Relaxed crystal structures

InGaTeO6 (P42nm), relaxed in r2SCAN+rVV10:
{"group": "P4_2nm", "cell": {"a": 4.671, "c": 9.286}, "sites": [["Te", "2a", 0, 0, 0], ["In", "2a", 0, 0, 0.3344], ["Ga", "2a", 0, 0, 0.6653], ["O", "4c", 0.2924, 0.2924, 0.0094], ["O", "4c", 0.3185, 0.3185, 0.3367], ["O", "4c", 0.3003, 0.3003, 0.6516]]}

In2Ga2V2O11 (P321), relaxed in r2SCAN+rVV10:
{"group": "P321", "cell": {"a": 5.207, "c": 9.127}, "sites": [["Ga", "2c", 0, 0, 0.1499], ["In", "2d", "1/3", "2/3", 0.1139], ["V", "2d", "2/3", "1/3", 0.3167], ["O", "3e", 0.2887, 0, 0], ["O", "6g", 0.3362, 0.3188, 0.2498], ["O", "2d", "2/3", "1/3", 0.4892]]}

In2Ga2O3(AsO4)2 (P321), relaxed in r2SCAN+rVV10:
{"group": "P321", "cell": {"a": 5.162, "c": 9.015}, "sites": [["Ga", "2c", 0, 0, 0.1517], ["In", "2d", "1/3", "2/3", 0.1161], ["As", "2d", "2/3", "1/3", 0.3329], ["O", "3e", 0.288, 0, 0], ["O", "6g", 0.3507, 0.3178, 0.2499], ["O", "2d", "2/3", "1/3", 0.5103]]}

In4Ga8O15(AsO4)2 (P321), relaxed in r2SCAN+rVV10:
{"group": "P321", "cell": {"a": 5.127, "c": 18.208}, "sites": [["Ga", "2c", 0, 0, 0.0761], ["Ga", "2d", "1/3", "2/3", 0.0465], ["Ga", "2d", "1/3", "2/3", 0.2053], ["In", "2d", "2/3", "1/3", 0.1631], ["Ga", "2d", "2/3", "1/3", 0.3262], ["In", "2c", 0, 0, 0.3046], ["As", "2d", "1/3", "2/3", 0.415], ["O", "3e", 0.3077, 0, 0], ["O", "6g", 0.3002, 0.3609, 0.1225], ["O", "6g", 0.3758, 0.0244, 0.2506], ["O", "6g", 0.3404, 0.3584, 0.3741], ["O", "2d", "1/3", "2/3", 0.5027]]}

In6Ga6O15(AsO4)2 (P321), relaxed in r2SCAN+rVV10:
{"group": "P321", "cell": {"a": 5.211, "c": 18.306}, "sites": [["Ga", "2c", 0, 0, 0.0801], ["In", "2d", "1/3", "2/3", 0.0479], ["Ga", "2d", "1/3", "2/3", 0.212], ["In", "2d", "2/3", "1/3", 0.171], ["Ga", "2d", "2/3", "1/3", 0.3327], ["In", "2c", 0, 0, 0.3072], ["As", "2d", "1/3", "2/3", 0.4164], ["O", "3e", 0.2804, 0, 0], ["O", "6g", 0.2983, 0.3489, 0.1306], ["O", "6g", 0.3772, 0.0236, 0.2565], ["O", "6g", 0.3383, 0.3593, 0.3769], ["O", "2d", "1/3", "2/3", 0.5037]]}

In4Ga4(TeO6)3(AsO4)2 (R-3), relaxed in r2SCAN+rVV10:
{"group": "R-3", "cell": {"a": 5.082, "c": 58.737}, "sites": [["Te", "3a", 0, 0, 0], ["Te", "6c", 0, 0, 0.0739], ["As", "6c", 0, 0, 0.142], ["In", "6c", 0, 0, 0.3698], ["Ga", "6c", 0, 0, 0.704], ["Ga", "6c", 0, 0, 0.4427], ["In", "6c", 0, 0, 0.7796], ["O", "18f", 0.3325, 0.0278, 0.018], ["O", "18f", 0.33, 0.3082, 0.0559], ["O", "18f", 0.3118, 0.9837, 0.0919], ["O", "18f", 0.295, 0.3321, 0.1297], ["O", "6c", 0, 0, 0.1692]]}

InGaTeO6 (P-31c), no spin, relaxed in r2SCAN+rVV10:
{"group": "P-31c", "cell": {"a": 5.085, "c": 8.674}, "sites": [["Te", "2b", 0, 0, 0], ["In", "2c", "1/3", "2/3", 0.25], ["Ga", "2d", "2/3", "1/3", 0.25], ["O", "12i", 0.3315, 0.0252, 0.1218]]}

In2Ga3O6(AsO4) (P-3), relaxed in r2SCAN+rVV10:
{"group": "P-3", "cell": {"a": 5.132, "c": 16.069}, "sites": [["Ga", "2d", "1/3", "2/3", 0.0139], ["In", "2d", "2/3", "1/3", 0.175], ["In", "2c", 0, 0, 0.1204], ["Ga", "2c", 0, 0, 0.3037], ["Ga", "2d", "1/3", "2/3", 0.2854], ["As", "2d", "2/3", "1/3", 0.4029], ["O", "6g", 0.3826, 0.0229, 0.0695], ["O", "6g", 0.2789, 0.3178, 0.2242], ["O", "6g", 0.3575, 0.0195, 0.3552], ["O", "2d", "2/3", "1/3", 0.5023]]}

In3Ga4O9(AsO4) (R-3), relaxed in r2SCAN+rVV10:
{"group": "R-3", "cell": {"a": 5.154, "c": 62.224}, "sites": [["In", "6c", 0, 0, 0.3396], ["Ga", "6c", 0, 0, 0.7085], ["Ga", "6c", 0, 0, 0.0345], ["In", "6c", 0, 0, 0.0832], ["In", "6c", 0, 0, 0.4022], ["Ga", "6c", 0, 0, 0.4495], ["Ga", "6c", 0, 0, 0.778], ["As", "6c", 0, 0, 0.1416], ["O", "18f", 0.3551, 0.0458, 0.0202], ["O", "18f", 0.3102, 0.2833, 0.056], ["O", "18f", 0.3725, 0.9842, 0.0957], ["O", "18f", 0.3128, 0.3085, 0.1294], ["O", "6c", 0, 0, 0.1673]]}

In4Ga3O9(AsO4) (R-3), relaxed in r2SCAN+rVV10:
{"group": "R-3", "cell": {"a": 5.225, "c": 62.944}, "sites": [["Ga", "6c", 0, 0, 0.3371], ["In", "6c", 0, 0, 0.7105], ["In", "6c", 0, 0, 0.0305], ["Ga", "6c", 0, 0, 0.0782], ["Ga", "6c", 0, 0, 0.4032], ["In", "6c", 0, 0, 0.4499], ["In", "6c", 0, 0, 0.7736], ["As", "6c", 0, 0, 0.1414], ["O", "18f", 0.3807, 0.0225, 0.0175], ["O", "18f", 0.2845, 0.3102, 0.0567], ["O", "18f", 0.3193, 0.9615, 0.0914], ["O", "18f", 0.3138, 0.2875, 0.1293], ["O", "6c", 0, 0, 0.1668]]}

In4Ga3O9(AsO4) (R-3), relaxed in r2SCAN:
{"group": "R-3", "cell": {"a": 5.237, "c": 63.457}, "sites": [["Ga", "6c", 0, 0, 0.3371], ["In", "6c", 0, 0, 0.7102], ["In", "6c", 0, 0, 0.0305], ["Ga", "6c", 0, 0, 0.0778], ["Ga", "6c", 0, 0, 0.403], ["In", "6c", 0, 0, 0.4493], ["In", "6c", 0, 0, 0.7731], ["As", "6c", 0, 0, 0.1407], ["O", "18f", 0.3803, 0.0225, 0.0174], ["O", "18f", 0.2848, 0.3102, 0.0564], ["O", "18f", 0.3192, 0.9615, 0.091], ["O", "18f", 0.3136, 0.2876, 0.1287], ["O", "6c", 0, 0, 0.1659]]}

In4Ga3O9(AsO4) (R3), relaxed in r2SCAN+rVV10:
{"group": "R3", "cell": {"a": 5.282, "c": 34.807}, "sites": [["Ga", "3a", 0, 0, 0.3396], ["Ga", "3a", 0, 0, 0.657], ["Ga", "3a", 0, 0, 0.5517], ["In", "3a", 0, 0, 0.7429], ["In", "3a", 0, 0, 0.0538], ["In", "3a", 0, 0, 0.2557], ["In", "3a", 0, 0, 0.9386], ["As", "3a", 0, 0, 0.4514], ["O", "3a", 0, 0, 0.4982], ["O", "9b", 0.3783, 0.0205, 0.0335], ["O", "9b", 0.6302, 0.9767, 0.9709], ["O", "9b", 0.3045, 0.3467, 0.1016], ["O", "9b", 0.6951, 0.674, 0.9004]]}

In4Ga3O9(AsO4) (R-3), relaxed in r2SCAN+rVV10:
{"group": "R-3", "cell": {"a": 5.248, "c": 60.266}, "sites": [["Ga", "6c", 0, 0, 0.6708], ["In", "6c", 0, 0, 0.3787], ["In", "6c", 0, 0, 0.032], ["Ga", "6c", 0, 0, 0.0814], ["Ga", "6c", 0, 0, 0.7402], ["In", "6c", 0, 0, 0.791], ["In", "6c", 0, 0, 0.4417], ["As", "6c", 0, 0, 0.1446], ["O", "18f", 0.6202, 0.9774, 0.0182], ["O", "18f", 0.7131, 0.6898, 0.0592], ["O", "18f", 0.6888, 0.0491, 0.0955], ["O", "18f", 0.6767, 0.7304, 0.1333], ["O", "6c", 0, 0, 0.1715]]}

TlIn2Ga2O6(AsO4) (R-3), relaxed in r2SCAN:
{"group": "R-3", "cell": {"a": 5.312, "c": 46.672}, "sites": [["Tl", "6c", 0, 0, 0.3448], ["Ga", "6c", 0, 0, 0.7227], ["Ga", "6c", 0, 0, 0.0471], ["In", "6c", 0, 0, 0.1122], ["In", "6c", 0, 0, 0.4252], ["As", "6c", 0, 0, 0.8045], ["O", "18f", 0.3535, 0.0586, 0.0281], ["O", "18f", 0.3065, 0.2876, 0.075], ["O", "18f", 0.3966, 0.0139, 0.1235], ["O", "6c", 0, 0, 0.8393]]}

TlIn2Ga2O6(AsO4) (R-3), relaxed in r2SCAN+rVV10:
{"group": "R-3", "cell": {"a": 5.299, "c": 46.458}, "sites": [["Tl", "6c", 0, 0, 0.3449], ["Ga", "6c", 0, 0, 0.7227], ["Ga", "6c", 0, 0, 0.047], ["In", "6c", 0, 0, 0.1122], ["In", "6c", 0, 0, 0.4252], ["As", "6c", 0, 0, 0.8046], ["O", "18f", 0.3536, 0.0593, 0.028], ["O", "18f", 0.3066, 0.2872, 0.075], ["O", "18f", 0.397, 0.0125, 0.1236], ["O", "6c", 0, 0, 0.8395]]}

TlIn2Ga2O6(AsO4) (P-1), relaxed in r2SCAN+rVV10:
{"group": "P-1", "cell": {"a": 7.788, "b": 8.708, "c": 6.41, "alpha": 90.93, "beta": 102.97, "gamma": 104.59}, "sites": [["In", "2i", 0.349, 0.7072, 0.4578], ["In", "2i", 0.3084, 0.7033, 0.9454], ["Tl", "2i", 0.1167, 0.3795, 0.624], ["Ga", "2i", 0.1027, 0.9257, 0.156], ["As", "2i", 0.2843, 0.0541, 0.7049], ["Ga", "2i", 0.2803, 0.3238, 0.1701], ["O", "2i", 0.0953, 0.1344, 0.1111], ["O", "2i", 0.1526, 0.7278, 0.1737], ["O", "2i", 0.2716, 0.4539, 0.9481], ["O", "2i", 0.2935, 0.9501, 0.9235], ["O", "2i", 0.0916, 0.1204, 0.6701], ["O", "2i", 0.1313, 0.6473, 0.6271], ["O", "2i", 0.2937, 0.4527, 0.4048], ["O", "2i", 0.2882, 0.9613, 0.4736], ["O", "2i", 0.4895, 0.2549, 0.2329], ["O", "2i", 0.4637, 0.2212, 0.7519]]}
